Relaxed structures from a DFT study of B on Al's site next to Li on Al's site in AlN (P63mc)

They can include metastable forms and reference structures, such as a clean host or a free molecule. Learned potentials proposed many of the starting structures, and made any amorphous part.

A periodic cell (Al148BLiN150, net moment 2 μB), relaxed in DD-r2SCAN (23.6% exact exchange):
300
Lattice="15.468 0 0 -7.734 13.3956 0 0 0 14.8518" pbc="T T T"
Al 9.286 1.736 0.005
Al 12.369 1.72 0.002
Al 6.183 1.79 0.001
Al 1.546 4.467 -0.001
Al 4.642 4.466 -0.001
Al 10.823 4.453 0.004
Al -3.094 7.14 -0.001
Al 3.09 7.136 0
Al 9.285 7.133 0.002
Al -1.539 9.828 0.001
Al 4.605 9.806 0.022
Al 1.579 9.859 0.005
Al 0.033 12.526 0.006
B 3.015 12.532 0.037
N 3.073 12.51 1.684
N 0.012 1.798 1.894
N 3.098 1.789 1.892
N 6.185 1.79 1.891
N 9.272 1.785 1.889
N 12.361 1.79 1.893
N -1.55 4.463 1.889
N 1.551 4.472 1.892
N 4.641 4.468 1.892
N 7.733 4.464 1.889
N 10.821 4.466 1.894
N -3.094 7.143 1.892
N 0.001 7.148 1.889
N 3.094 7.144 1.89
N 6.186 7.148 1.89
N 9.282 7.136 1.894
N -4.638 9.822 1.891
N -1.544 9.825 1.891
N 1.552 9.827 1.887
N 4.635 9.82 1.887
N 7.741 9.805 1.896
N -6.17 12.506 1.893
N -3.083 12.505 1.891
N -0.002 12.51 1.888
N 6.184 12.502 2.084
Al 10.82 0.881 2.42
Al 1.549 11.622 2.422
Al 4.56 11.599 2.42
Al 1.551 0.895 2.472
Al 4.641 0.895 2.475
Al 7.727 0.899 2.476
Al 13.924 0.958 2.463
Al 0.005 3.581 2.471
Al 3.095 3.574 2.475
Al 6.186 3.574 2.476
Al 9.278 3.571 2.473
Al 12.366 3.576 2.468
Al -1.547 6.25 2.47
Al 7.733 6.25 2.474
Al 10.828 6.248 2.477
Al 1.546 6.253 2.476
Al 4.641 6.251 2.476
Al -3.092 8.929 2.473
Al 0 8.932 2.471
Al 3.086 8.921 2.477
Al 6.193 8.93 2.476
Al 9.289 8.919 2.474
Al -4.627 11.61 2.47
Al -1.544 11.61 2.474
Al 7.791 11.577 2.462
N 10.824 0.877 4.326
N 1.561 11.619 4.326
N 4.622 11.621 4.318
N 1.548 0.894 4.366
N 4.641 0.894 4.367
N 7.73 0.895 4.362
N 13.922 0.899 4.355
N 0 3.576 4.365
N 3.094 3.574 4.367
N 6.186 3.574 4.368
N 9.28 3.571 4.364
N 12.372 3.572 4.362
N -1.546 6.252 4.364
N 1.547 6.255 4.367
N 4.639 6.254 4.367
N 7.732 6.252 4.367
N 10.828 6.251 4.369
N -3.091 8.93 4.366
N 0.002 8.934 4.362
N 3.094 8.931 4.362
N 6.184 8.934 4.365
N 9.282 8.929 4.368
N -4.637 11.609 4.365
N -1.543 11.609 4.364
N 7.735 11.608 4.357
Al 0.003 1.79 4.948
Al 9.281 1.783 4.934
Al 12.366 1.784 4.931
Al -1.549 4.465 4.949
Al -1.546 9.824 4.95
Al 1.548 9.831 4.935
Al 4.638 9.828 4.938
Al 7.735 9.821 4.949
Al -6.183 12.505 4.947
Al 0.005 12.504 4.936
Al 3.087 12.509 4.949
Al 6.184 12.506 4.928
Al 3.094 1.787 4.95
Al 6.186 1.787 4.952
Al 1.546 4.467 4.951
Al 4.64 4.467 4.952
Al 7.734 4.465 4.952
Al 10.827 4.464 4.95
Al -3.093 7.144 4.951
Al -0.001 7.146 4.95
Al 3.093 7.145 4.954
Al 6.186 7.145 4.952
Al 9.281 7.143 4.952
Al -4.638 9.823 4.95
Al -3.091 12.503 4.95
N -0.004 1.785 6.84
N 3.093 1.787 6.842
N 6.188 1.786 6.844
N 9.282 1.784 6.828
N 12.371 1.783 6.825
N -1.549 4.464 6.841
N 1.545 4.466 6.842
N 4.639 4.467 6.843
N 7.734 4.465 6.843
N 10.827 4.463 6.842
N -3.094 7.144 6.843
N -0.001 7.146 6.843
N 3.093 7.149 6.845
N 6.186 7.148 6.843
N 9.28 7.144 6.843
N -4.64 9.823 6.841
N -1.546 9.824 6.842
N 1.546 9.828 6.829
N 4.638 9.831 6.83
N 7.732 9.826 6.84
N -6.19 12.501 6.839
N -3.093 12.502 6.842
N 0.003 12.502 6.829
N 3.094 12.502 6.834
N 6.182 12.502 6.821
Al 1.544 0.893 7.426
Al 4.639 0.893 7.427
Al 7.737 0.892 7.423
Al 10.826 0.898 7.418
Al 13.916 0.89 7.424
Al -0.003 3.571 7.427
Al 3.092 3.572 7.427
Al 6.187 3.573 7.428
Al 9.28 3.569 7.426
Al 12.373 3.567 7.425
Al -1.548 6.25 7.429
Al 10.827 6.25 7.427
Al 1.545 6.252 7.428
Al 4.64 6.253 7.428
Al 7.733 6.252 7.428
Al -3.094 8.93 7.427
Al 0.001 8.933 7.426
Al 3.092 8.937 7.424
Al 6.185 8.934 7.425
Al 9.28 8.931 7.426
Al -4.642 11.61 7.427
Al -1.545 11.611 7.425
Al 1.543 11.609 7.419
Al 4.644 11.613 7.425
Al 7.729 11.613 7.426
N 1.544 0.892 9.314
N 4.639 0.893 9.317
N 7.737 0.891 9.32
N 10.824 0.897 9.302
N 13.914 0.887 9.32
N -0.003 3.57 9.317
N 3.092 3.573 9.317
N 6.186 3.573 9.319
N 9.279 3.567 9.32
N 12.373 3.564 9.319
N -1.547 6.249 9.321
N 10.827 6.249 9.318
N 1.545 6.252 9.319
N 4.639 6.254 9.319
N 7.731 6.252 9.32
N -3.094 8.93 9.319
N 0.003 8.933 9.321
N 3.091 8.938 9.321
N 6.18 8.935 9.318
N 9.279 8.931 9.316
N -4.642 11.61 9.317
N -1.544 11.612 9.319
N 1.541 11.609 9.304
N 4.642 11.613 9.316
N 7.726 11.614 9.318
Al -0.005 1.782 9.906
Al 3.09 1.785 9.903
Al 6.186 1.785 9.9
Al 9.285 1.782 9.912
Al 12.367 1.778 9.917
Al -1.551 4.46 9.908
Al 1.543 4.463 9.903
Al 4.638 4.466 9.902
Al 7.734 4.464 9.904
Al 10.827 4.461 9.904
Al -3.095 7.143 9.904
Al -0.002 7.145 9.905
Al 3.091 7.146 9.9
Al 6.186 7.148 9.905
Al 9.28 7.145 9.903
Al -4.643 9.824 9.905
Al -1.548 9.824 9.903
Al 1.545 9.833 9.91
Al 4.638 9.83 9.907
Al 7.732 9.827 9.906
Al -6.191 12.503 9.907
Al -3.095 12.502 9.903
Al 0.003 12.502 9.908
Al 3.085 12.509 9.871
Al 6.185 12.504 9.927
N 3.077 12.51 11.74
N -0.003 1.782 11.79
N 3.092 1.786 11.793
N 6.187 1.786 11.791
N 9.289 1.773 11.811
N 12.351 1.767 11.81
N -1.555 4.457 11.8
N 1.544 4.466 11.792
N 4.639 4.468 11.793
N 7.736 4.462 11.797
N 10.825 4.46 11.793
N -3.095 7.143 11.795
N -0.001 7.15 11.798
N 3.091 7.149 11.791
N 9.281 7.141 11.792
N 6.184 7.152 11.798
N -4.641 9.823 11.795
N -1.546 9.824 11.794
N 1.548 9.845 11.812
N 4.632 9.843 11.811
N 7.731 9.819 11.789
N -6.189 12.502 11.791
N -3.088 12.501 11.794
N 0.012 12.5 11.807
N 6.169 12.494 11.835
Al 4.592 11.643 12.346
Al 10.821 0.849 12.412
Al 1.542 0.89 12.382
Al 4.638 0.893 12.377
Al 7.73 0.895 12.38
Al 13.918 0.898 12.428
Al -0.003 3.565 12.384
Al 3.091 3.571 12.378
Al 6.186 3.572 12.376
Al 9.284 3.563 12.381
Al 12.365 3.555 12.389
Al -1.549 6.246 12.38
Al 10.827 6.246 12.378
Al 1.544 6.25 12.376
Al 4.639 6.253 12.376
Al 7.734 6.252 12.377
Al -3.094 8.93 12.378
Al 0.002 8.938 12.381
Al 3.089 8.931 12.376
Al 6.186 8.943 12.38
Al 9.278 8.929 12.383
Al -4.642 11.611 12.384
Al -1.541 11.61 12.379
Al 1.575 11.637 12.4
Al 7.738 11.602 12.424
N 10.804 0.682 14.34
N 1.552 0.894 14.27
N 4.645 0.895 14.268
N 7.725 0.897 14.267
N 13.915 0.984 14.267
N 9.289 3.535 14.272
N 12.343 3.543 14.277
N 0.009 3.584 14.271
N 3.096 3.575 14.269
N 6.187 3.573 14.267
N -1.546 6.247 14.271
N 7.732 6.247 14.27
N 10.828 6.238 14.269
N 1.547 6.256 14.266
N 4.64 6.255 14.268
N -3.084 8.929 14.27
N 3.087 8.923 14.265
N 9.29 8.904 14.272
N 0.023 8.959 14.272
N 6.164 8.959 14.274
N 7.817 11.547 14.267
N -4.61 11.61 14.272
N -1.505 11.614 14.27
N 4.202 11.626 14.277
N 1.693 11.711 14.329
Li 6.26 12.545 14.682
Al -0.013 1.779 14.844
Al -1.558 4.443 14.845
Al 7.738 4.453 14.85
Al 0.003 7.152 14.848
Al 6.186 7.152 14.849
Al -4.64 9.823 14.847
Al 7.747 9.83 14.849
Al -6.192 12.491 14.842
Al -3.074 12.505 14.85
Al 3.091 1.784 14.85

A periodic cell (Al148BLiN150, charge -1, net moment 1 μB), relaxed in DD-r2SCAN (23.6% exact exchange):
300
Lattice="15.468 0 0 -7.734 13.3956 0 0 0 14.8518" pbc="T T T"
Al 9.269 1.706 0.005
Al 12.36 1.734 0.008
Al 0 1.79 0.003
Al 3.097 1.783 0
Al 10.827 4.45 0.006
Al -1.554 4.454 0
Al 1.544 4.469 0.002
Al 4.639 4.467 0.002
Al -3.099 7.137 0.005
Al 3.094 7.142 0.005
Al 9.28 7.139 0.001
Al 0 7.161 0.001
Al 6.182 7.152 -0.001
Al 1.578 9.824 0.036
Al 7.725 9.828 0.003
Al -1.558 9.85 0.001
Al 4.604 9.861 0.008
Al -6.207 12.504 0.001
B 3.163 12.527 0.048
Al 6.149 12.525 0.01
Li -0.154 12.593 0.059
N 3.112 12.507 1.685
N 0.001 1.79 1.894
N 3.089 1.788 1.893
N 6.18 1.791 1.894
N 9.287 1.784 1.894
N 12.381 1.784 1.891
N -1.548 4.464 1.892
N 1.545 4.469 1.894
N 4.637 4.47 1.895
N 7.736 4.463 1.889
N 10.83 4.464 1.896
N -3.097 7.138 1.897
N 0 7.149 1.892
N 3.093 7.145 1.894
N 6.186 7.147 1.891
N 9.28 7.143 1.893
N -4.645 9.821 1.892
N -1.553 9.812 1.898
N 1.553 9.822 1.898
N 4.637 9.825 1.89
N 7.731 9.824 1.893
N -6.197 12.504 1.893
N -3.103 12.502 1.894
N 6.187 12.508 1.891
N 0.009 12.495 2.012
Al 10.824 0.873 2.416
Al 1.549 11.637 2.418
Al 4.623 11.622 2.423
Al 1.548 0.893 2.475
Al 4.645 0.888 2.468
Al 7.732 0.869 2.453
Al 13.924 0.896 2.476
Al 0 3.574 2.477
Al 3.094 3.572 2.475
Al 6.187 3.565 2.47
Al 9.281 3.561 2.467
Al 12.373 3.568 2.473
Al 7.733 6.246 2.471
Al 10.826 6.247 2.478
Al -1.547 6.253 2.474
Al 1.545 6.255 2.477
Al 4.64 6.251 2.477
Al -3.094 8.931 2.474
Al -0.006 8.941 2.476
Al 3.094 8.93 2.481
Al 6.185 8.933 2.473
Al 9.28 8.93 2.474
Al -4.639 11.611 2.469
Al -1.527 11.617 2.455
Al 7.73 11.61 2.475
N 10.832 0.875 4.327
N 1.586 11.606 4.341
N 4.633 11.617 4.329
N 1.544 0.894 4.368
N 4.637 0.894 4.366
N 7.732 0.913 4.368
N 13.925 0.894 4.364
N -0.001 3.573 4.369
N 3.092 3.574 4.368
N 6.185 3.578 4.366
N 9.284 3.574 4.362
N 12.375 3.57 4.365
N 10.826 6.25 4.37
N -1.546 6.251 4.368
N 1.547 6.253 4.37
N 4.64 6.253 4.369
N 7.732 6.252 4.365
N -3.099 8.925 4.369
N 0.003 8.932 4.368
N 3.097 8.925 4.367
N 6.186 8.932 4.365
N 9.277 8.929 4.367
N -4.649 11.608 4.366
N -1.563 11.598 4.372
N 7.73 11.608 4.366
Al 3.095 1.785 4.947
Al 6.19 1.786 4.943
Al 9.282 1.78 4.926
Al 12.369 1.78 4.932
Al 4.641 4.465 4.949
Al 7.735 4.462 4.946
Al 10.826 4.463 4.949
Al -4.642 9.824 4.948
Al -1.55 9.826 4.946
Al 1.553 9.832 4.937
Al 4.638 9.831 4.936
Al -6.189 12.502 4.949
Al -3.093 12.5 4.943
Al 0.007 12.501 4.879
Al 3.097 12.502 4.949
Al 6.181 12.503 4.935
Al 0 1.787 4.952
Al -1.549 4.465 4.952
Al 1.547 4.466 4.952
Al -3.095 7.144 4.951
Al 0 7.149 4.951
Al 3.094 7.145 4.954
Al 6.187 7.145 4.951
Al 9.279 7.143 4.951
Al 7.733 9.823 4.95
N -0.002 1.786 6.845
N 3.09 1.788 6.84
N 6.186 1.788 6.838
N 9.287 1.786 6.825
N 12.374 1.785 6.828
N -1.548 4.465 6.845
N 1.546 4.467 6.845
N 4.64 4.467 6.842
N 7.735 4.465 6.84
N 10.828 4.464 6.842
N -3.094 7.142 6.844
N 0 7.144 6.844
N 3.094 7.147 6.847
N 6.187 7.146 6.844
N 9.279 7.144 6.844
N -4.643 9.822 6.841
N -1.547 9.819 6.842
N 1.549 9.824 6.834
N 4.641 9.827 6.832
N 7.732 9.824 6.844
N -6.191 12.503 6.842
N -3.098 12.503 6.838
N 0.005 12.501 6.804
N 3.099 12.504 6.838
N 6.185 12.502 6.831
Al 1.547 0.893 7.426
Al 4.641 0.893 7.419
Al 7.738 0.886 7.405
Al 10.828 0.897 7.416
Al 13.916 0.892 7.423
Al -0.001 3.573 7.428
Al 3.094 3.572 7.426
Al 6.188 3.57 7.424
Al 9.281 3.566 7.423
Al 12.373 3.568 7.425
Al 7.734 6.249 7.429
Al 10.827 6.249 7.427
Al -1.547 6.252 7.429
Al 1.546 6.253 7.429
Al 4.641 6.252 7.428
Al -3.093 8.932 7.425
Al 0.002 8.934 7.423
Al 3.093 8.937 7.425
Al 6.184 8.933 7.427
Al 9.281 8.93 7.427
Al -4.64 11.61 7.424
Al -1.539 11.615 7.407
Al 1.54 11.614 7.408
Al 4.643 11.61 7.421
Al 7.731 11.612 7.425
N 1.545 0.893 9.317
N 4.638 0.895 9.307
N 7.739 0.889 9.305
N 10.831 0.898 9.3
N 13.916 0.892 9.321
N -0.001 3.573 9.32
N 3.093 3.574 9.317
N 6.188 3.574 9.314
N 9.281 3.566 9.316
N 12.375 3.567 9.32
N 7.733 6.249 9.322
N 10.827 6.249 9.319
N -1.546 6.252 9.321
N 1.546 6.254 9.321
N 4.64 6.253 9.32
N -3.095 8.93 9.314
N 0.006 8.934 9.317
N 3.095 8.938 9.323
N 6.183 8.933 9.323
N 9.279 8.93 9.32
N -4.643 11.609 9.314
N -1.542 11.614 9.304
N 1.545 11.613 9.303
N 4.645 11.608 9.306
N 7.729 11.612 9.32
Al -0.002 1.785 9.902
Al 3.096 1.785 9.902
Al 6.19 1.781 9.896
Al 9.284 1.776 9.91
Al 12.366 1.781 9.913
Al -1.55 4.465 9.906
Al 1.547 4.467 9.904
Al 4.643 4.463 9.903
Al 7.736 4.458 9.907
Al 10.825 4.461 9.905
Al -3.095 7.147 9.905
Al 3.094 7.148 9.903
Al 6.187 7.145 9.907
Al 9.281 7.143 9.905
Al 0 7.151 9.906
Al -4.639 9.825 9.905
Al -1.546 9.83 9.899
Al 1.546 9.836 9.905
Al 4.64 9.833 9.913
Al 7.733 9.825 9.905
Al -6.187 12.502 9.904
Al -3.09 12.504 9.898
Al 0 12.504 9.912
Al 3.096 12.508 9.87
Al 6.181 12.501 9.911
N 3.104 12.509 11.739
N -0.003 1.787 11.792
N 3.09 1.788 11.791
N 6.183 1.784 11.775
N 9.303 1.768 11.798
N 12.363 1.773 11.812
N -1.551 4.463 11.798
N 1.545 4.469 11.795
N 4.64 4.467 11.792
N 7.739 4.457 11.799
N 10.827 4.46 11.794
N -3.096 7.143 11.793
N 6.187 7.15 11.799
N 9.28 7.143 11.796
N 0.001 7.154 11.8
N 3.093 7.152 11.794
N -4.641 9.824 11.795
N -1.545 9.819 11.778
N 1.552 9.849 11.809
N 4.637 9.845 11.814
N 7.732 9.825 11.796
N -6.195 12.502 11.794
N -3.098 12.506 11.777
N 0.014 12.497 11.808
N 6.172 12.5 11.808
Al 10.826 0.848 12.414
Al 1.547 0.893 12.379
Al 4.645 0.889 12.379
Al 7.731 0.894 12.421
Al 13.92 0.894 12.383
Al 9.286 3.549 12.391
Al -0.001 3.573 12.379
Al 3.094 3.572 12.38
Al 6.188 3.56 12.384
Al 12.368 3.563 12.383
Al 7.735 6.245 12.382
Al 10.828 6.246 12.381
Al -1.549 6.255 12.38
Al 1.546 6.256 12.38
Al 4.64 6.251 12.379
Al -3.088 8.935 12.385
Al 3.091 8.937 12.382
Al 6.182 8.939 12.384
Al 9.282 8.931 12.381
Al -0.001 8.951 12.382
Al -4.636 11.614 12.384
Al -1.549 11.609 12.419
Al 4.605 11.638 12.405
Al 7.726 11.611 12.382
Al 1.581 11.652 12.361
N 7.73 0.997 14.236
N -1.648 11.547 14.237
N 10.847 0.683 14.339
N 1.539 0.896 14.269
N 4.631 0.896 14.266
N 13.927 0.897 14.269
N 9.311 3.542 14.278
N 12.365 3.536 14.274
N -0.002 3.574 14.269
N 3.087 3.577 14.27
N 6.173 3.588 14.27
N -1.546 6.248 14.271
N 7.732 6.247 14.272
N 10.826 6.238 14.271
N 1.544 6.257 14.27
N 4.636 6.258 14.269
N -3.103 8.905 14.272
N 3.096 8.925 14.269
N 9.27 8.929 14.271
N 0.023 8.964 14.274
N 6.163 8.958 14.274
N -4.677 11.611 14.271
N 1.993 11.623 14.276
N 7.691 11.614 14.272
N 4.499 11.709 14.33
Al 6.205 1.775 14.844
Al 7.743 4.439 14.846
Al -4.639 9.826 14.848
Al -3.084 12.488 14.844

A periodic cell (Al148BLiN150, charge -2), relaxed in DD-r2SCAN (23.6% exact exchange):
300
Lattice="15.468 0 0 -7.734 13.3956 0 0 0 14.8518" pbc="T T T"
Al 12.349 1.721 0.002
Al -0.003 1.788 0.004
Al 3.097 1.783 0.001
Al 10.828 4.447 0.005
Al -1.554 4.455 0
Al 1.543 4.47 0.003
Al 4.639 4.468 0.004
Al -3.094 7.14 0.005
Al 3.093 7.149 0.005
Al 9.282 7.139 0.001
Al 0.008 7.175 -0.001
Al 6.182 7.152 -0.001
Al 7.727 9.829 0.003
Al 1.598 9.907 0.002
Al 4.602 9.868 0
Al -6.203 12.504 0.002
Li 0.038 12.522 0.016
B 3.08 12.454 0.013
Al 6.144 12.517 0.008
N 3.109 12.496 1.694
N 0.001 1.79 1.895
N 3.087 1.79 1.896
N 6.174 1.796 1.897
N 9.285 1.784 1.892
N 12.38 1.781 1.89
N -1.548 4.463 1.893
N 1.544 4.468 1.896
N 4.636 4.471 1.897
N 7.736 4.463 1.891
N 10.831 4.464 1.896
N -3.096 7.138 1.897
N 0 7.147 1.893
N 3.094 7.14 1.897
N 6.187 7.145 1.892
N 9.281 7.142 1.894
N -4.644 9.821 1.893
N -1.553 9.812 1.898
N 1.555 9.817 1.892
N 4.641 9.821 1.889
N 7.734 9.823 1.894
N -6.196 12.504 1.896
N -3.109 12.505 1.897
N 6.192 12.508 1.895
N -0.005 12.504 2.048
Al 7.728 0.871 2.449
Al 10.82 0.858 2.402
Al 1.543 11.637 2.386
Al 4.617 11.622 2.41
Al 1.547 0.893 2.475
Al 4.645 0.889 2.468
Al 13.921 0.894 2.473
Al -0.001 3.574 2.477
Al 3.093 3.573 2.475
Al 6.186 3.567 2.47
Al 9.282 3.556 2.463
Al 12.372 3.563 2.469
Al 7.734 6.245 2.47
Al 10.828 6.246 2.477
Al -1.545 6.253 2.472
Al 1.545 6.256 2.475
Al 4.64 6.253 2.477
Al -3.09 8.932 2.471
Al 0.003 8.947 2.463
Al 3.089 8.934 2.468
Al 6.183 8.934 2.47
Al 9.282 8.93 2.473
Al -4.639 11.612 2.469
Al -1.529 11.621 2.451
Al 7.729 11.61 2.474
N 10.831 0.875 4.323
N 1.586 11.603 4.334
N 4.636 11.616 4.326
N 1.544 0.894 4.37
N 4.636 0.895 4.368
N 7.731 0.923 4.37
N 13.925 0.895 4.364
N -0.001 3.573 4.37
N 3.091 3.575 4.37
N 6.183 3.58 4.367
N 9.285 3.575 4.361
N 12.375 3.57 4.364
N -1.546 6.249 4.368
N 10.826 6.249 4.37
N 1.546 6.251 4.37
N 4.641 6.253 4.371
N 7.733 6.252 4.366
N -3.1 8.923 4.369
N 0.001 8.93 4.363
N 3.099 8.923 4.362
N 6.188 8.931 4.364
N 9.278 8.928 4.368
N -4.651 11.608 4.367
N -1.572 11.594 4.374
N 7.731 11.608 4.367
Al 3.095 1.785 4.948
Al 6.19 1.787 4.943
Al 9.283 1.779 4.923
Al 12.366 1.776 4.928
Al 4.641 4.467 4.95
Al 7.736 4.461 4.945
Al 10.826 4.461 4.947
Al -3.094 7.143 4.95
Al 6.187 7.146 4.95
Al 0 7.151 4.948
Al -4.64 9.824 4.947
Al -1.549 9.825 4.943
Al 1.553 9.834 4.926
Al 4.636 9.832 4.93
Al 7.732 9.823 4.949
Al -6.19 12.501 4.949
Al -3.094 12.499 4.943
Al 0.007 12.501 4.852
Al 3.094 12.498 4.936
Al 6.179 12.501 4.931
Al -0.002 1.786 4.952
Al -1.55 4.464 4.95
Al 1.546 4.467 4.952
Al 3.094 7.148 4.951
Al 9.28 7.143 4.95
N -0.003 1.786 6.845
N 3.089 1.789 6.841
N 6.185 1.789 6.839
N 9.289 1.786 6.823
N 12.374 1.785 6.826
N -1.548 4.465 6.844
N 1.545 4.467 6.845
N 4.639 4.468 6.843
N 7.736 4.465 6.84
N 10.828 4.464 6.841
N -3.094 7.142 6.843
N 0 7.144 6.842
N 3.094 7.147 6.845
N 6.188 7.146 6.844
N 9.28 7.144 6.844
N -4.642 9.822 6.841
N -1.547 9.818 6.84
N 1.549 9.823 6.825
N 4.641 9.826 6.828
N 7.733 9.823 6.844
N -6.191 12.503 6.843
N -3.099 12.504 6.839
N 0.004 12.501 6.791
N 3.1 12.504 6.829
N 6.185 12.502 6.829
Al 1.546 0.893 7.427
Al 4.641 0.892 7.42
Al 7.739 0.881 7.4
Al 10.827 0.892 7.415
Al 13.915 0.89 7.423
Al -0.002 3.573 7.429
Al 3.094 3.572 7.427
Al 6.189 3.57 7.424
Al 9.281 3.563 7.422
Al 12.373 3.566 7.425
Al 7.734 6.248 7.429
Al 10.828 6.249 7.428
Al -1.546 6.253 7.428
Al 1.546 6.255 7.428
Al 4.64 6.253 7.429
Al -3.091 8.932 7.425
Al 0.005 8.936 7.422
Al 3.091 8.94 7.424
Al 6.182 8.934 7.427
Al 9.281 8.931 7.428
Al -4.639 11.61 7.425
Al -1.535 11.616 7.403
Al 1.539 11.614 7.4
Al 4.639 11.61 7.419
Al 7.729 11.612 7.426
N 1.545 0.893 9.318
N 4.638 0.895 9.306
N 7.739 0.887 9.3
N 10.83 0.894 9.298
N 13.916 0.891 9.319
N -0.001 3.573 9.32
N 3.093 3.574 9.318
N 6.188 3.574 9.313
N 9.281 3.566 9.315
N 12.375 3.566 9.319
N 7.733 6.25 9.322
N 10.828 6.249 9.319
N -1.545 6.252 9.32
N 1.547 6.254 9.32
N 4.64 6.254 9.32
N -3.094 8.931 9.314
N 0.008 8.935 9.314
N 3.094 8.939 9.32
N 6.182 8.934 9.322
N 9.28 8.93 9.32
N -4.642 11.609 9.315
N -1.539 11.615 9.3
N 1.545 11.612 9.29
N 4.643 11.609 9.304
N 7.729 11.612 9.32
Al -0.003 1.784 9.904
Al 3.097 1.784 9.904
Al 6.193 1.778 9.897
Al 9.283 1.773 9.91
Al 12.363 1.777 9.915
Al -1.55 4.465 9.907
Al 1.547 4.468 9.905
Al 4.643 4.464 9.905
Al 7.736 4.457 9.909
Al 10.825 4.459 9.906
Al -3.093 7.148 9.906
Al 6.186 7.146 9.908
Al 9.281 7.143 9.907
Al 0.001 7.155 9.908
Al 3.093 7.153 9.906
Al -4.637 9.826 9.908
Al -1.542 9.833 9.901
Al 1.546 9.845 9.919
Al 4.636 9.836 9.918
Al 7.732 9.825 9.907
Al -6.187 12.501 9.906
Al -3.085 12.503 9.899
Al 0.009 12.5 9.924
Al 3.088 12.502 9.886
Al 6.176 12.499 9.915
N 3.102 12.507 11.746
N -0.004 1.786 11.793
N 3.09 1.788 11.792
N 6.182 1.785 11.773
N 9.301 1.77 11.792
N 12.364 1.774 11.809
N -1.551 4.464 11.799
N 1.545 4.469 11.795
N 4.64 4.468 11.793
N 7.739 4.457 11.8
N 10.827 4.461 11.794
N -3.095 7.143 11.794
N 6.188 7.149 11.8
N 9.281 7.143 11.797
N 0.001 7.153 11.799
N 3.094 7.152 11.793
N -4.639 9.824 11.796
N -1.544 9.82 11.777
N 1.551 9.849 11.808
N 4.638 9.843 11.812
N 7.733 9.824 11.796
N -6.193 12.502 11.795
N -3.095 12.507 11.777
N 0.021 12.495 11.808
N 6.173 12.498 11.808
Al 10.821 0.842 12.42
Al 1.547 0.893 12.381
Al 4.648 0.889 12.381
Al 7.733 0.884 12.428
Al 13.917 0.891 12.386
Al 9.285 3.544 12.394
Al -0.001 3.572 12.38
Al 3.095 3.572 12.381
Al 6.188 3.557 12.388
Al 12.367 3.559 12.385
Al 7.735 6.244 12.385
Al 10.829 6.245 12.383
Al -1.546 6.257 12.383
Al 1.547 6.26 12.382
Al 4.638 6.253 12.383
Al -3.082 8.938 12.388
Al 3.086 8.944 12.395
Al 6.18 8.941 12.387
Al 9.283 8.932 12.383
Al 0.006 8.957 12.387
Al -4.63 11.616 12.388
Al -1.535 11.615 12.427
Al 4.596 11.637 12.427
Al 7.724 11.612 12.386
Al 1.59 11.653 12.476
N 7.722 1.014 14.236
N -1.644 11.551 14.24
N 10.84 0.696 14.328
N 1.539 0.897 14.271
N 4.628 0.898 14.266
N 13.929 0.898 14.27
N 9.311 3.547 14.278
N 12.367 3.536 14.275
N -0.001 3.574 14.27
N 3.086 3.577 14.272
N 6.169 3.59 14.272
N -1.541 6.249 14.273
N 7.734 6.246 14.274
N 10.829 6.239 14.273
N 1.546 6.254 14.271
N 4.638 6.254 14.271
N -3.099 8.906 14.274
N 3.104 8.912 14.274
N 9.275 8.929 14.273
N 0.03 8.967 14.274
N 6.17 8.953 14.276
N -4.672 11.614 14.273
N 7.702 11.615 14.274
N 1.884 11.658 14.317
N 4.533 11.701 14.334
Al 9.27 1.696 14.849
Al 6.207 1.771 14.846
Al 7.743 4.435 14.846
Al -4.632 9.828 14.849
Al -1.543 9.857 14.85
Al -3.068 12.49 14.845
